Relaxed structures from a DFT study of these cases:
- S in place of one Ni atom 0.7 Å below the Si-terminated NiSi2(111) surface
- S in place of one Ni atom 3.8 Å below the Si-terminated NiSi2(111) surface

They can include metastable forms, forms that only their symmetry keeps from distorting, and reference structures, such as a clean host or a free molecule. Many lattices were held, and may come from another functional. Learned potentials proposed many of the starting structures, and made any amorphous part.

A slab (15 Ni, 1 S and 32 Si atoms), relaxed in rev-vdW-DF2 with the first 16 atoms held:
48
Lattice="7.6835 0 0 -3.8417 6.6541 0 0 0 24.5" pbc="T T F"
Si 0 2.218 5.5
Si 3.842 2.218 5.5
Si -1.921 5.545 5.5
Si 1.921 5.545 5.5
Ni 1.921 1.109 6.284
Ni 5.763 1.109 6.284
Ni 0 4.436 6.284
Ni 3.842 4.436 6.284
Si 0 0 7.068
Si 3.842 0 7.068
Si -1.921 3.327 7.068
Si 1.921 3.327 7.068
Si 1.921 1.109 8.637
Si 5.763 1.109 8.637
Si 0 4.436 8.637
Si 3.842 4.436 8.637
Ni 0 0 9.446
Ni -1.915 3.33 9.411
Ni 1.915 3.33 9.411
Ni 0 6.648 9.411
Si 0 2.225 10.241
Si 3.842 2.218 10.192
Si -1.915 5.541 10.24
Si 1.915 5.541 10.24
Si 0 0 11.822
Si -1.917 3.329 11.776
Si 1.917 3.329 11.776
Si 0 6.649 11.776
Ni 3.841 2.217 12.483
Ni 0 2.23 12.599
Ni -1.91 5.538 12.599
Ni 1.91 5.539 12.599
Si 1.943 1.121 13.37
Si 5.74 1.122 13.37
Si 3.841 4.41 13.369
Si 0 4.436 13.492
Si 3.84 2.217 14.906
Si -0.001 2.255 14.953
Si -1.89 5.525 14.952
Si 1.887 5.525 14.952
Ni 1.923 1.11 15.684
Ni 5.758 1.109 15.684
Ni 3.84 4.432 15.684
Si -1.777 3.41 16.368
Si 1.774 3.411 16.368
Si -0.001 6.482 16.368
Si 3.84 6.653 16.456
S 0 4.436 17.589

A slab (15 Ni, 1 S and 32 Si atoms), relaxed in rev-vdW-DF2 with the first 16 atoms held:
48
Lattice="7.6835 0 0 -3.8417 6.6541 0 0 0 24.5" pbc="T T F"
Si 0 2.218 5.5
Si 3.842 2.218 5.5
Si -1.921 5.545 5.5
Si 1.921 5.545 5.5
Ni 1.921 1.109 6.284
Ni 5.763 1.109 6.284
Ni 0 4.436 6.284
Ni 3.842 4.436 6.284
Si 0 0 7.068
Si 3.842 0 7.068
Si -1.921 3.327 7.068
Si 1.921 3.327 7.068
Si 1.921 1.109 8.637
Si 5.763 1.109 8.637
Si 0 4.436 8.637
Si 3.842 4.436 8.637
Ni 3.856 0.007 9.411
Ni 7.668 0.009 9.407
Ni 1.922 3.327 9.449
Ni 5.764 3.309 9.408
Si -0.005 2.213 10.272
Si 3.852 2.215 10.274
Si 1.923 5.553 10.274
Si -1.92 5.546 10.448
Si 3.879 0.023 11.755
Si 7.658 0.019 11.751
Si 1.927 3.33 11.796
Si 5.772 3.293 11.751
Ni 0.013 2.22 12.685
Ni 3.851 2.228 12.689
Ni 1.927 5.545 12.688
Si 5.771 1.112 13.479
S -1.922 5.546 13.48
Si 1.931 1.279 13.602
Si 0.149 4.356 13.601
Si 3.701 4.357 13.61
Si 0.011 2.225 15.155
Si 3.85 2.227 15.158
Si 1.929 5.549 15.158
Si -1.914 5.551 15.688
Ni 5.772 1.115 15.794
Ni 1.931 1.167 15.978
Ni 0.052 4.417 15.978
Ni 3.805 4.417 15.987
Si 3.906 0.038 16.672
Si 7.637 0.04 16.677
Si 1.927 3.332 16.675
Si 5.772 3.268 16.673

A slab (15 Ni, 1 S and 32 Si atoms), relaxed in rev-vdW-DF2 with the first 16 atoms held:
48
Lattice="7.6835 0 0 -3.8417 6.6541 0 0 0 24.5" pbc="T T F"
Si 0 2.218 5.5
Si 3.842 2.218 5.5
Si -1.921 5.545 5.5
Si 1.921 5.545 5.5
Ni 1.921 1.109 6.284
Ni 5.763 1.109 6.284
Ni 0 4.436 6.284
Ni 3.842 4.436 6.284
Si 0 0 7.068
Si 3.842 0 7.068
Si -1.921 3.327 7.068
Si 1.921 3.327 7.068
Si 1.921 1.109 8.637
Si 5.763 1.109 8.637
Si 0 4.436 8.637
Si 3.842 4.436 8.637
Ni 7.621 0.038 9.361
Ni -1.908 3.32 9.448
Ni 1.951 3.332 9.445
Ni -0.023 6.634 9.485
Si -1.999 5.565 10.144
Si 0.122 2.169 10.304
Si 3.877 2.208 10.262
Si 1.962 5.547 10.282
Si -1.689 2.944 11.74
Si -3.564 6.526 11.738
Si 4.109 0.054 11.823
Si 2.121 3.286 11.809
S -1.177 4.909 12.624
Ni 2.169 5.551 12.642
Ni 0.395 1.966 12.728
Ni 4.037 2.202 12.709
Si 4.04 4.447 13.435
Si 6.032 1.097 13.506
Si 0.617 4.187 13.64
Si 2.254 1.041 13.729
Si 4.113 2.388 15.122
Si 2.23 5.714 15.094
Si 0.329 2.308 15.186
Si -1.568 5.877 15.298
Ni 4.209 4.674 15.696
Ni 6.04 1.265 15.805
Ni 0.328 4.621 15.859
Ni 2.248 1.407 16.137
Si -1.613 3.496 16.493
Si 2.308 3.62 16.636
Si 0.296 0.189 16.666
Si 4.178 0.182 16.667
